Relaxed structures from a DFT study of Si in place of Al at the 180° domain wall on (21-30) in wurtzite AlN

They can include metastable forms and reference structures, such as a clean host or a free molecule. Learned potentials proposed many of the starting structures, and made any amorphous part.

The defect with the wall at one place (Al161N162Si, charge +1), relaxed in r2SCAN+rVV10:
324
Lattice="14.9181 0 0 0 8.2116 0 -0.0002 2.931 27.5021" pbc="T T T"
N 2.64 0.24 0.375
N 7.613 0.24 0.375
N 12.586 0.24 0.375
Al 4.555 0.252 0.38
Al 9.528 0.252 0.381
Al 14.501 0.252 0.38
N 0.153 1.984 0.715
Al 2.069 1.971 0.716
N 5.125 1.984 0.715
Al 7.041 1.971 0.717
N 10.099 1.984 0.715
Al 12.014 1.971 0.717
N 2.636 5.526 1.398
Al 4.557 5.529 1.404
N 7.609 5.526 1.398
Al 9.53 5.529 1.405
N 12.582 5.526 1.399
Al 14.503 5.529 1.405
N 0.167 7.279 1.713
Al 2.054 7.273 1.702
N 5.139 7.279 1.713
Al 7.026 7.272 1.702
N 10.113 7.279 1.713
Al 12 7.272 1.702
N 2.651 2.59 2.391
Al 4.542 2.588 2.384
N 7.623 2.59 2.391
Al 9.514 2.588 2.384
N 12.597 2.589 2.391
Al 14.487 2.588 2.384
N 0.165 4.342 2.734
Al 2.057 4.346 2.722
N 5.137 4.342 2.732
Al 7.029 4.346 2.722
N 10.111 4.342 2.732
Al 12.003 4.346 2.723
N 2.647 7.866 3.404
Al 4.544 7.868 3.406
N 7.619 7.866 3.404
Al 9.516 7.868 3.406
N 12.592 7.865 3.405
Al 14.489 7.868 3.406
N 0.161 1.415 3.746
Al 2.059 1.413 3.742
N 5.133 1.415 3.745
Al 7.031 1.412 3.741
N 10.106 1.415 3.745
Al 12.004 1.412 3.741
N 2.647 4.93 4.425
Al 4.544 4.931 4.422
N 7.62 4.93 4.424
Al 9.517 4.93 4.422
N 12.593 4.929 4.426
Al 14.49 4.93 4.425
N 0.161 6.691 4.763
Al 2.061 6.692 4.754
N 5.133 6.691 4.761
Al 7.033 6.691 4.755
N 10.106 6.691 4.761
Al 12.005 6.691 4.754
N 2.647 2 5.44
Al 4.546 1.999 5.434
N 7.619 1.999 5.439
Al 9.517 1.998 5.434
N 12.594 1.999 5.439
Al 14.491 1.999 5.435
N 0.161 3.758 5.786
Al 2.06 3.759 5.774
N 5.133 3.758 5.781
Al 7.031 3.758 5.773
N 10.107 3.757 5.78
Al 12.005 3.757 5.774
N 2.647 7.278 6.457
Al 4.547 7.278 6.452
N 7.618 7.277 6.457
Al 9.517 7.276 6.452
N 12.593 7.276 6.457
Al 14.491 7.278 6.452
N 0.161 0.827 6.798
Al 2.058 0.827 6.784
N 5.132 0.827 6.795
Al 7.03 0.826 6.785
N 10.105 0.826 6.794
Al 12.001 0.825 6.782
N 2.644 4.343 7.476
Al 4.544 4.345 7.467
N 7.618 4.341 7.474
Al 9.516 4.343 7.466
N 12.595 4.34 7.478
Al 14.491 4.346 7.472
N 0.161 6.106 7.818
Al 2.057 6.103 7.8
N 5.13 6.104 7.815
Al 7.029 6.1 7.802
N 10.105 6.102 7.813
Al 12 6.099 7.799
N 2.647 1.416 8.489
Al 4.541 1.41 8.486
N 7.623 1.415 8.486
Al 9.515 1.409 8.486
N 12.597 1.413 8.482
Al 14.485 1.412 8.483
N 0.164 3.164 8.844
Al 2.055 3.169 8.822
N 5.131 3.167 8.831
Al 7.024 3.168 8.825
N 10.113 3.167 8.827
Al 12.002 3.164 8.823
N 2.648 6.696 9.505
Al 4.538 6.698 9.506
N 7.625 6.689 9.505
Al 9.513 6.694 9.505
N 12.601 6.685 9.503
Al 14.483 6.702 9.504
Al 2.064 8.444 9.805
N 5.117 8.444 9.821
Al 7.04 8.439 9.804
N 10.101 8.44 9.817
Al 12.017 8.435 9.797
N 0.137 8.456 9.834
N 2.627 3.773 10.505
Al 4.55 3.785 10.495
N 7.609 3.772 10.501
Al 9.522 3.786 10.488
N 12.607 3.759 10.508
Al 14.507 3.796 10.5
N 0.154 5.519 10.839
Al 2.073 5.51 10.824
N 5.117 5.515 10.841
Al 7.035 5.504 10.828
N 10.109 5.512 10.837
Al 12.018 5.498 10.824
Al 0.248 9.037 11.607
N 2.15 9.04 11.599
Al 5.225 9.049 11.594
N 7.137 9.04 11.59
Al 10.203 9.047 11.586
N 12.134 9.039 11.585
Al 2.729 2.552 11.915
N 4.629 2.568 11.943
Al 7.719 2.555 11.926
N 9.636 2.568 11.922
Al 12.654 2.563 11.938
N 14.623 2.603 12.033
Al 0.253 6.104 12.603
N 2.16 6.111 12.614
Al 5.223 6.112 12.616
N 7.141 6.112 12.61
Al 10.2 6.111 12.612
N 12.136 6.102 12.609
N 14.584 7.846 12.932
Al 2.758 7.857 12.914
N 4.636 7.862 12.924
Al 7.73 7.858 12.912
N 9.625 7.863 12.92
Al 12.695 7.853 12.913
Si 0.272 3.17 13.598
N 2.047 3.177 13.6
Al 5.254 3.173 13.595
N 7.137 3.175 13.599
Al 10.194 3.173 13.596
N 12.087 3.174 13.6
N 14.617 4.819 13.919
Al 2.746 4.947 13.938
N 4.626 4.915 13.938
Al 7.728 4.935 13.933
N 9.621 4.929 13.939
Al 12.676 4.915 13.932
Al 0.275 8.448 14.604
N 2.158 8.456 14.611
Al 5.24 8.454 14.616
N 7.136 8.453 14.61
Al 10.212 8.454 14.618
N 12.12 8.459 14.609
N 4.633 2.007 14.944
Al 12.673 2.007 14.944
N 14.623 2.069 14.87
Al 2.748 1.99 14.967
Al 7.726 1.997 14.957
N 9.625 1.998 14.953
Al 0.271 5.511 15.647
N 2.156 5.516 15.626
Al 5.24 5.515 15.635
N 7.134 5.516 15.626
Al 10.212 5.516 15.634
N 12.122 5.514 15.621
N 14.594 7.279 15.943
Al 2.754 7.278 15.971
N 4.647 7.276 15.961
Al 7.724 7.277 15.967
N 9.628 7.276 15.963
Al 12.69 7.279 15.967
N 2.157 2.589 16.639
Al 5.238 2.587 16.648
N 7.134 2.585 16.642
Al 10.211 2.584 16.649
N 12.12 2.585 16.635
Al 0.272 2.604 16.652
Al 2.756 4.348 16.992
N 4.647 4.345 16.982
Al 7.725 4.344 16.986
N 9.627 4.344 16.981
Al 12.692 4.346 16.991
N 14.591 4.349 16.98
Al 0.266 7.86 17.659
N 2.16 7.863 17.654
Al 5.24 7.863 17.663
N 7.137 7.863 17.656
Al 10.209 7.862 17.665
N 12.11 7.862 17.654
Al 2.752 9.621 18.004
N 4.647 9.623 17.993
Al 7.724 9.623 18.003
N 9.625 9.623 17.996
Al 12.692 9.62 18.001
N 14.593 9.624 17.969
Al 0.264 4.934 18.686
N 2.16 4.931 18.673
Al 5.24 4.931 18.682
N 7.137 4.93 18.674
Al 10.208 4.931 18.683
N 12.107 4.931 18.674
Al 2.752 6.691 19.02
N 4.648 6.691 19.011
Al 7.723 6.69 19.019
N 9.622 6.691 19.013
Al 12.693 6.691 19.02
N 14.592 6.693 19.006
Al 0.262 10.209 19.689
N 2.158 10.209 19.685
Al 5.237 10.209 19.696
N 7.135 10.208 19.689
Al 10.209 10.209 19.698
N 12.109 10.208 19.686
Al 2.75 3.757 20.035
N 4.647 3.757 20.027
Al 7.723 3.757 20.035
N 9.621 3.756 20.029
Al 12.693 3.757 20.035
N 14.592 3.756 20.024
Al 0.263 7.277 20.711
N 2.16 7.277 20.704
Al 5.236 7.277 20.712
N 7.134 7.277 20.706
Al 10.207 7.277 20.714
N 12.106 7.276 20.706
N 4.646 9.037 21.044
N 9.621 9.036 21.047
N 14.592 9.037 21.038
Al 2.749 9.036 21.05
Al 7.722 9.036 21.052
Al 12.693 9.036 21.051
Al 0.262 4.342 21.727
N 2.159 4.343 21.72
Al 5.236 4.343 21.728
N 7.133 4.343 21.722
Al 10.207 4.343 21.729
N 12.106 4.343 21.721
Al 2.749 6.103 22.066
N 4.646 6.103 22.06
Al 7.721 6.103 22.067
N 9.62 6.103 22.062
Al 12.694 6.103 22.066
N 14.592 6.103 22.058
Al 0.261 9.622 22.743
N 2.16 9.622 22.739
Al 5.234 9.622 22.746
N 7.133 9.622 22.741
Al 10.206 9.622 22.747
N 12.106 9.622 22.74
Al 2.75 3.171 23.079
N 4.646 3.172 23.077
Al 7.723 3.171 23.079
N 9.62 3.171 23.078
Al 12.695 3.171 23.079
N 14.592 3.171 23.076
Al 0.262 6.689 23.757
N 2.16 6.687 23.754
Al 5.235 6.689 23.758
N 7.133 6.687 23.756
Al 10.208 6.689 23.759
N 12.106 6.687 23.755
Al 2.75 8.445 24.094
N 4.647 8.447 24.096
Al 7.723 8.445 24.096
N 9.62 8.447 24.098
Al 12.696 8.445 24.095
N 14.593 8.447 24.094
Al 0.264 3.755 24.778
N 2.156 3.76 24.769
Al 5.237 3.756 24.779
N 7.129 3.76 24.77
Al 10.21 3.755 24.78
N 12.102 3.76 24.77
Al 2.752 5.514 25.116
N 4.643 5.512 25.109
Al 7.725 5.514 25.117
N 9.616 5.512 25.11
Al 12.698 5.514 25.117
N 14.589 5.512 25.109
Al 0.267 9.04 25.797
N 2.154 9.034 25.787
Al 5.24 9.041 25.798
N 7.127 9.034 25.789
Al 10.213 9.04 25.799
N 12.1 9.034 25.788
Al 2.737 10.784 26.096
N 4.657 10.787 26.103
Al 7.71 10.784 26.097
N 9.63 10.787 26.104
Al 12.682 10.784 26.097
N 14.603 10.787 26.102
Al 0.252 6.13 26.783
N 2.168 6.117 26.785
Al 5.225 6.131 26.784
N 7.141 6.118 26.786
Al 10.198 6.13 26.784
N 12.114 6.117 26.786
Al 2.739 7.85 27.12
Al 7.712 7.85 27.121
Al 12.685 7.849 27.121
N 4.653 7.862 27.126
N 9.627 7.861 27.127
N 14.6 7.862 27.126

The defect with the wall at one place (Al161N162Si, charge +1), relaxed in r2SCAN+rVV10:
324
Lattice="14.9181 0 0 0 8.2116 0 -0.0002 2.931 27.5021" pbc="T T T"
N 2.64 0.24 0.375
N 7.613 0.241 0.374
N 12.586 0.24 0.375
Al 4.555 0.253 0.379
Al 9.528 0.252 0.38
Al 14.501 0.252 0.38
N 0.153 1.985 0.717
Al 2.068 1.972 0.717
N 5.125 1.985 0.715
Al 7.041 1.971 0.716
N 10.099 1.984 0.715
Al 12.014 1.971 0.717
N 2.636 5.526 1.399
Al 4.557 5.529 1.404
N 7.609 5.526 1.397
Al 9.53 5.529 1.404
N 12.582 5.526 1.399
Al 14.503 5.529 1.406
N 0.167 7.279 1.714
Al 2.053 7.273 1.702
N 5.139 7.279 1.712
Al 7.026 7.273 1.701
N 10.113 7.279 1.712
Al 11.999 7.273 1.702
N 2.65 2.59 2.392
Al 4.541 2.588 2.384
N 7.623 2.589 2.39
Al 9.514 2.588 2.384
N 12.596 2.589 2.392
Al 14.487 2.588 2.386
N 0.164 4.342 2.736
Al 2.056 4.346 2.724
N 5.137 4.342 2.732
Al 7.029 4.346 2.721
N 10.111 4.342 2.732
Al 12.002 4.346 2.724
N 2.646 7.867 3.405
Al 4.543 7.869 3.404
N 7.619 7.866 3.402
Al 9.516 7.868 3.405
N 12.592 7.866 3.405
Al 14.488 7.869 3.407
N 0.16 1.416 3.75
Al 2.058 1.413 3.744
N 5.132 1.415 3.745
Al 7.031 1.412 3.741
N 10.106 1.415 3.745
Al 12.004 1.413 3.743
N 2.645 4.93 4.427
Al 4.543 4.931 4.422
N 7.619 4.93 4.423
Al 9.516 4.93 4.422
N 12.593 4.929 4.426
Al 14.49 4.93 4.428
N 0.16 6.692 4.763
Al 2.059 6.692 4.754
N 5.132 6.691 4.758
Al 7.032 6.691 4.752
N 10.106 6.691 4.759
Al 12.005 6.691 4.754
N 2.646 2 5.443
Al 4.544 1.999 5.434
N 7.618 1.999 5.439
Al 9.517 1.999 5.434
N 12.592 1.999 5.442
Al 14.49 2 5.439
N 0.16 3.759 5.793
Al 2.058 3.759 5.777
N 5.131 3.759 5.781
Al 7.03 3.759 5.772
N 10.106 3.758 5.78
Al 12.004 3.759 5.776
Al 4.544 7.277 6.447
Al 9.516 7.276 6.448
N 2.646 7.278 6.456
N 7.618 7.277 6.452
N 12.592 7.277 6.455
Al 14.489 7.278 6.452
N 0.16 0.826 6.803
Al 2.058 0.826 6.79
N 5.131 0.825 6.793
Al 7.03 0.824 6.786
N 10.104 0.824 6.793
Al 12.001 0.824 6.788
N 2.642 4.345 7.482
Al 4.544 4.345 7.469
N 7.616 4.344 7.473
Al 9.515 4.344 7.467
N 12.594 4.344 7.48
Al 14.491 4.345 7.482
N 0.16 6.11 7.819
Al 2.057 6.108 7.802
N 5.129 6.106 7.809
Al 7.027 6.104 7.798
N 10.105 6.105 7.809
Al 12.001 6.105 7.8
N 2.644 1.41 8.492
Al 4.544 1.411 8.479
N 7.614 1.408 8.487
Al 9.513 1.411 8.478
N 12.591 1.408 8.49
Al 14.485 1.413 8.486
Al 2.058 3.166 8.821
N 5.125 3.169 8.831
Al 7.024 3.167 8.814
N 10.102 3.169 8.828
Al 11.996 3.165 8.816
N 0.159 3.166 8.861
N 2.647 6.698 9.506
Al 4.542 6.69 9.5
N 7.619 6.692 9.499
Al 9.511 6.688 9.499
N 12.598 6.695 9.503
Al 14.486 6.698 9.505
N 5.129 8.447 9.842
Al 7.022 8.445 9.837
N 10.107 8.444 9.839
Al 11.995 8.446 9.838
Al 2.057 8.451 9.842
N 0.164 8.463 9.864
N 2.645 3.755 10.533
Al 4.543 3.762 10.523
N 7.616 3.756 10.516
Al 9.502 3.763 10.516
N 12.597 3.75 10.523
Al 14.47 3.776 10.534
N 0.149 5.508 10.835
Al 2.074 5.51 10.819
N 5.113 5.509 10.833
Al 7.037 5.506 10.818
N 10.095 5.507 10.83
Al 12.009 5.503 10.813
N 7.603 9.046 11.514
N 2.628 9.057 11.527
Al 4.559 9.061 11.511
Al 9.515 9.06 11.502
N 12.588 9.053 11.517
Al 14.489 9.056 11.528
Al 2.086 2.572 11.846
Al 7.041 2.569 11.842
N 10.083 2.58 11.847
Al 11.987 2.566 11.836
N 5.115 2.584 11.863
N 0.135 2.612 11.961
Al 0.254 6.106 12.594
N 2.157 6.103 12.611
Al 5.226 6.113 12.607
N 7.137 6.102 12.603
Al 10.198 6.114 12.603
N 12.127 6.094 12.601
Al 2.743 7.833 12.948
N 4.648 7.843 12.944
Al 7.713 7.832 12.944
N 9.635 7.847 12.939
Al 12.671 7.83 12.942
N 14.593 7.828 12.95
Si 0.289 3.181 13.63
Al 5.25 3.183 13.636
N 7.155 3.178 13.622
Al 10.177 3.178 13.624
N 12.098 3.174 13.61
N 2.072 3.192 13.656
N 14.617 4.819 13.912
Al 2.756 4.947 13.943
N 4.628 4.92 13.937
Al 7.733 4.928 13.929
N 9.619 4.932 13.935
Al 12.679 4.901 13.919
Al 0.276 8.448 14.595
N 2.154 8.461 14.616
Al 5.243 8.452 14.61
N 7.131 8.455 14.615
Al 10.214 8.452 14.611
N 12.115 8.461 14.613
N 4.632 2.001 14.946
Al 12.677 2.011 14.928
N 14.621 2.066 14.862
Al 2.756 1.991 14.973
Al 7.731 1.996 14.953
N 9.621 1.992 14.954
Al 0.271 5.517 15.645
N 2.156 5.523 15.628
Al 5.243 5.521 15.636
N 7.137 5.518 15.624
Al 10.216 5.519 15.631
N 12.126 5.515 15.612
N 14.595 7.283 15.943
Al 2.755 7.281 15.977
N 4.647 7.28 15.963
Al 7.728 7.276 15.971
N 9.63 7.277 15.964
Al 12.691 7.278 15.968
N 2.158 2.587 16.644
N 7.136 2.583 16.642
Al 10.215 2.582 16.648
N 12.124 2.582 16.629
Al 0.273 2.603 16.652
Al 5.241 2.586 16.652
Al 2.755 4.349 16.991
N 4.648 4.345 16.979
Al 7.727 4.344 16.983
N 9.63 4.343 16.976
Al 12.692 4.346 16.984
N 14.594 4.349 16.975
Al 0.266 7.862 17.659
N 2.16 7.865 17.657
Al 5.242 7.864 17.664
N 7.138 7.864 17.657
Al 10.21 7.862 17.664
N 12.111 7.861 17.654
Al 2.752 9.622 18.008
N 4.647 9.623 17.995
Al 7.727 9.623 18.003
N 9.627 9.623 17.996
Al 12.693 9.621 17.997
N 14.594 9.625 17.969
Al 0.265 4.934 18.684
N 2.161 4.932 18.673
Al 5.241 4.931 18.681
N 7.138 4.93 18.671
Al 10.209 4.93 18.68
N 12.109 4.93 18.669
Al 2.753 6.691 19.021
N 4.649 6.691 19.011
Al 7.725 6.69 19.019
N 9.623 6.69 19.012
Al 12.694 6.69 19.018
N 14.593 6.693 19.006
Al 0.262 10.209 19.689
N 2.159 10.21 19.688
Al 5.239 10.209 19.697
N 7.136 10.209 19.69
Al 10.21 10.209 19.697
N 12.111 10.208 19.684
Al 2.751 3.758 20.035
N 4.648 3.757 20.026
Al 7.724 3.757 20.033
N 9.623 3.757 20.027
Al 12.694 3.757 20.032
N 14.593 3.756 20.022
Al 0.264 7.277 20.71
N 2.161 7.277 20.705
Al 5.237 7.277 20.713
N 7.135 7.276 20.706
Al 10.209 7.276 20.713
N 12.107 7.276 20.704
N 4.647 9.037 21.045
N 9.622 9.036 21.046
Al 12.694 9.036 21.049
N 14.593 9.037 21.038
Al 2.75 9.036 21.052
Al 7.723 9.036 21.051
Al 0.263 4.342 21.726
N 2.16 4.344 21.72
Al 5.236 4.343 21.727
N 7.134 4.343 21.721
Al 10.208 4.343 21.728
N 12.107 4.343 21.719
Al 2.75 6.103 22.066
N 4.647 6.103 22.06
Al 7.723 6.103 22.066
N 9.621 6.103 22.061
Al 12.694 6.102 22.066
N 14.593 6.103 22.058
Al 0.261 9.622 22.743
N 2.16 9.623 22.74
Al 5.235 9.622 22.746
N 7.134 9.622 22.741
Al 10.207 9.622 22.747
N 12.107 9.622 22.739
Al 2.75 3.171 23.079
N 4.647 3.172 23.077
Al 7.723 3.171 23.079
N 9.621 3.172 23.077
Al 12.696 3.171 23.078
N 14.592 3.171 23.075
Al 0.263 6.689 23.757
N 2.161 6.687 23.755
Al 5.236 6.689 23.758
N 7.134 6.687 23.756
Al 10.209 6.689 23.759
N 12.107 6.686 23.755
Al 2.751 8.445 24.095
N 4.647 8.448 24.096
Al 7.724 8.445 24.095
N 9.621 8.447 24.097
Al 12.696 8.445 24.095
N 14.593 8.448 24.094
Al 0.265 3.755 24.778
N 2.156 3.76 24.769
Al 5.237 3.756 24.778
N 7.129 3.76 24.769
Al 10.21 3.755 24.779
N 12.102 3.76 24.769
Al 2.752 5.514 25.117
N 4.643 5.513 25.11
Al 7.726 5.514 25.116
N 9.617 5.512 25.11
Al 12.698 5.514 25.117
N 14.589 5.512 25.109
Al 0.267 9.041 25.798
N 2.154 9.034 25.788
Al 5.24 9.041 25.798
N 7.127 9.034 25.788
Al 10.213 9.041 25.799
N 12.101 9.034 25.788
Al 2.737 10.784 26.096
N 4.657 10.787 26.102
Al 7.71 10.784 26.096
N 9.631 10.787 26.103
Al 12.683 10.784 26.096
N 14.603 10.787 26.103
Al 0.252 6.13 26.784
N 2.168 6.117 26.786
Al 5.225 6.131 26.783
N 7.141 6.118 26.785
Al 10.199 6.13 26.784
N 12.114 6.117 26.786
Al 2.738 7.85 27.121
Al 7.712 7.849 27.12
Al 12.685 7.85 27.122
N 4.653 7.862 27.126
N 9.627 7.861 27.126
N 14.6 7.862 27.127

The defect with the wall at one place (Al161N162Si, charge +1), relaxed in r2SCAN+rVV10:
324
Lattice="14.9181 0 0 0 8.2116 0 -0.0002 2.931 27.5021" pbc="T T T"
N 2.64 0.24 0.375
N 7.613 0.24 0.374
N 12.586 0.24 0.375
Al 4.555 0.252 0.379
Al 9.528 0.252 0.38
Al 14.501 0.252 0.38
N 0.153 1.985 0.717
Al 2.068 1.971 0.717
N 5.125 1.984 0.715
Al 7.041 1.971 0.716
N 10.099 1.984 0.715
Al 12.015 1.971 0.718
N 2.636 5.526 1.398
Al 4.557 5.529 1.404
N 7.61 5.526 1.397
Al 9.53 5.529 1.404
N 12.583 5.526 1.399
Al 14.503 5.529 1.406
N 0.167 7.279 1.715
Al 2.054 7.273 1.702
N 5.139 7.279 1.712
Al 7.027 7.272 1.701
N 10.113 7.279 1.713
Al 12 7.272 1.703
N 2.65 2.589 2.392
Al 4.541 2.588 2.384
N 7.623 2.589 2.39
Al 9.514 2.588 2.384
N 12.596 2.589 2.393
Al 14.487 2.588 2.386
N 0.165 4.342 2.736
Al 2.057 4.346 2.723
N 5.137 4.342 2.731
Al 7.029 4.346 2.721
N 10.111 4.342 2.731
Al 12.003 4.346 2.723
N 2.646 7.866 3.405
Al 4.543 7.868 3.404
N 7.619 7.866 3.403
Al 9.516 7.868 3.405
N 12.592 7.866 3.406
Al 14.489 7.868 3.408
Al 2.059 1.413 3.744
N 5.133 1.415 3.745
Al 7.031 1.412 3.741
N 10.106 1.415 3.746
Al 12.004 1.412 3.744
N 0.161 1.415 3.75
N 2.646 4.93 4.426
Al 4.544 4.931 4.421
N 7.62 4.93 4.422
Al 9.517 4.93 4.421
N 12.594 4.93 4.426
Al 14.49 4.93 4.427
N 0.161 6.692 4.764
Al 2.06 6.692 4.755
N 5.133 6.691 4.759
Al 7.033 6.691 4.753
N 10.107 6.691 4.76
Al 12.005 6.691 4.756
N 2.646 1.999 5.443
Al 4.545 1.999 5.434
N 7.619 1.999 5.439
Al 9.518 1.999 5.435
N 12.593 1.998 5.443
Al 14.49 1.999 5.44
N 0.161 3.758 5.791
Al 2.059 3.759 5.775
N 5.132 3.758 5.779
Al 7.031 3.758 5.77
N 10.107 3.758 5.779
Al 12.005 3.759 5.775
Al 4.545 7.278 6.448
Al 9.517 7.277 6.449
N 2.646 7.278 6.457
N 7.619 7.277 6.454
N 12.593 7.277 6.458
Al 14.49 7.278 6.453
N 0.16 0.827 6.805
Al 2.059 0.826 6.79
N 5.132 0.825 6.795
Al 7.031 0.824 6.787
N 10.105 0.825 6.796
Al 12.002 0.825 6.79
N 2.644 4.345 7.478
Al 4.544 4.344 7.465
N 7.618 4.344 7.469
Al 9.516 4.344 7.465
N 12.596 4.343 7.478
Al 14.492 4.345 7.479
N 0.161 6.108 7.82
Al 2.059 6.106 7.804
N 5.13 6.104 7.809
Al 7.03 6.103 7.801
N 10.107 6.103 7.81
Al 12.004 6.103 7.806
N 2.645 1.413 8.493
Al 4.546 1.411 8.482
N 7.616 1.411 8.489
Al 9.515 1.41 8.484
N 12.591 1.411 8.493
Al 14.487 1.412 8.49
Al 2.059 3.171 8.82
N 5.128 3.172 8.827
Al 7.026 3.171 8.813
N 10.104 3.172 8.826
Al 11.998 3.17 8.817
N 0.161 3.168 8.857
N 2.644 6.691 9.508
Al 4.545 6.691 9.494
N 7.616 6.686 9.502
Al 9.514 6.689 9.495
N 12.595 6.688 9.511
Al 14.49 6.699 9.501
Al 2.059 8.449 9.835
N 5.126 8.449 9.846
Al 7.026 8.444 9.831
N 10.103 8.446 9.844
Al 11.997 8.444 9.832
N 0.161 8.466 9.869
N 2.645 3.758 10.53
Al 4.547 3.755 10.518
N 7.615 3.761 10.514
Al 9.506 3.756 10.513
N 12.597 3.756 10.524
Al 14.476 3.768 10.53
N 0.169 5.51 10.857
Al 2.059 5.518 10.853
N 5.129 5.512 10.855
Al 7.023 5.514 10.854
N 10.111 5.511 10.857
Al 11.998 5.512 10.858
N 2.646 9.043 11.544
Al 4.544 9.04 11.54
N 7.617 9.031 11.533
Al 9.503 9.035 11.536
N 12.601 9.036 11.536
Al 14.474 9.031 11.56
Al 2.09 2.573 11.838
Al 7.044 2.571 11.833
N 10.08 2.571 11.841
Al 11.989 2.566 11.828
N 5.112 2.577 11.856
N 0.133 2.607 11.957
N 2.631 6.113 12.533
Al 4.556 6.125 12.523
N 7.606 6.117 12.528
Al 9.519 6.132 12.521
N 12.608 6.111 12.538
Al 14.507 6.117 12.512
N 0.157 7.845 12.873
Al 2.078 7.846 12.865
Al 7.034 7.848 12.862
Al 12.014 7.845 12.86
N 5.115 7.858 12.872
N 10.107 7.858 12.866
Si 0.29 3.184 13.622
N 2.071 3.185 13.65
Al 5.25 3.184 13.628
N 7.151 3.172 13.616
Al 10.178 3.18 13.615
N 12.094 3.168 13.603
N 14.628 4.805 13.929
Al 12.656 4.883 13.947
Al 2.743 4.922 13.973
N 4.639 4.902 13.959
Al 7.719 4.905 13.961
N 9.633 4.918 13.953
Al 0.256 8.461 14.633
N 2.164 8.467 14.641
Al 5.225 8.462 14.649
N 7.141 8.459 14.638
Al 10.201 8.461 14.645
N 12.136 8.466 14.632
N 4.63 2.006 14.945
Al 7.732 1.99 14.948
Al 12.681 2.006 14.924
N 14.618 2.07 14.86
Al 2.758 1.985 14.97
N 9.618 1.996 14.951
Al 0.268 5.514 15.634
N 2.148 5.525 15.63
Al 5.243 5.52 15.63
N 7.131 5.522 15.627
Al 10.216 5.519 15.625
N 12.118 5.518 15.616
N 14.588 7.276 15.945
Al 2.753 7.282 15.972
N 4.639 7.273 15.967
Al 7.728 7.279 15.965
N 9.624 7.272 15.965
Al 12.692 7.279 15.962
N 2.157 2.591 16.642
N 7.135 2.587 16.639
Al 10.215 2.587 16.647
N 12.123 2.585 16.625
Al 0.272 2.609 16.652
Al 5.241 2.591 16.652
Al 2.755 4.349 16.995
N 4.646 4.348 16.981
Al 7.727 4.344 16.987
N 9.629 4.346 16.978
Al 12.692 4.346 16.988
N 14.591 4.353 16.975
Al 0.265 7.86 17.661
N 2.158 7.863 17.657
Al 5.241 7.862 17.667
N 7.137 7.862 17.657
Al 10.21 7.862 17.667
N 12.11 7.86 17.653
Al 2.75 9.622 18.005
N 4.646 9.623 17.991
Al 7.725 9.623 17.999
N 9.626 9.624 17.992
Al 12.691 9.621 17.993
N 14.593 9.625 17.965
Al 0.263 4.935 18.683
N 2.159 4.933 18.674
Al 5.239 4.932 18.682
N 7.137 4.931 18.673
Al 10.208 4.931 18.681
N 12.107 4.931 18.67
Al 2.751 6.692 19.021
N 4.648 6.691 19.013
Al 7.723 6.691 19.019
N 9.622 6.69 19.013
Al 12.692 6.691 19.018
N 14.591 6.693 19.007
Al 0.261 10.209 19.687
N 2.158 10.21 19.686
Al 5.237 10.209 19.695
N 7.135 10.209 19.688
Al 10.209 10.209 19.695
N 12.11 10.208 19.682
Al 2.75 3.757 20.035
N 4.647 3.757 20.027
Al 7.723 3.757 20.034
N 9.622 3.757 20.027
Al 12.693 3.757 20.032
N 14.592 3.756 20.021
Al 0.262 7.277 20.711
N 2.16 7.277 20.706
Al 5.237 7.277 20.713
N 7.134 7.277 20.707
Al 10.208 7.277 20.713
N 12.106 7.276 20.705
N 4.646 9.037 21.044
N 9.621 9.037 21.045
Al 12.693 9.036 21.048
N 14.592 9.038 21.037
Al 2.748 9.037 21.05
Al 7.722 9.036 21.05
Al 0.262 4.342 21.726
N 2.159 4.344 21.72
Al 5.236 4.343 21.727
N 7.133 4.343 21.721
Al 10.207 4.343 21.727
N 12.106 4.343 21.719
Al 2.749 6.103 22.066
N 4.646 6.103 22.061
Al 7.722 6.103 22.066
N 9.62 6.103 22.061
Al 12.693 6.103 22.065
N 14.592 6.103 22.058
Al 0.261 9.623 22.742
N 2.159 9.623 22.739
Al 5.234 9.623 22.746
N 7.133 9.622 22.74
Al 10.207 9.622 22.746
N 12.107 9.622 22.738
Al 2.75 3.171 23.078
N 4.646 3.172 23.077
Al 7.723 3.171 23.079
N 9.62 3.172 23.077
Al 12.695 3.171 23.078
N 14.592 3.172 23.075
Al 0.262 6.689 23.757
N 2.16 6.687 23.755
Al 5.235 6.689 23.758
N 7.133 6.687 23.756
Al 10.208 6.689 23.759
N 12.106 6.686 23.755
Al 2.75 8.445 24.094
N 4.647 8.448 24.096
Al 7.723 8.445 24.095
N 9.621 8.448 24.096
Al 12.696 8.445 24.094
N 14.593 8.448 24.094
Al 0.264 3.755 24.778
N 2.156 3.76 24.769
Al 5.237 3.756 24.778
N 7.129 3.76 24.769
Al 10.21 3.756 24.779
N 12.102 3.76 24.769
Al 2.752 5.514 25.116
N 4.643 5.513 25.11
Al 7.725 5.514 25.117
N 9.616 5.512 25.11
Al 12.698 5.514 25.117
N 14.589 5.512 25.109
Al 0.267 9.041 25.797
N 2.154 9.034 25.788
Al 5.24 9.041 25.798
N 7.127 9.034 25.788
Al 10.213 9.041 25.798
N 12.1 9.034 25.788
Al 2.736 10.784 26.096
N 4.657 10.787 26.102
Al 7.71 10.784 26.096
N 9.63 10.787 26.103
Al 12.682 10.784 26.096
N 14.603 10.787 26.103
Al 0.252 6.13 26.784
N 2.168 6.117 26.786
Al 5.225 6.131 26.783
N 7.141 6.118 26.785
Al 10.199 6.13 26.784
N 12.114 6.117 26.786
Al 2.738 7.85 27.121
Al 7.712 7.85 27.12
Al 12.685 7.85 27.121
N 4.653 7.862 27.125
N 9.627 7.861 27.126
N 14.6 7.862 27.127
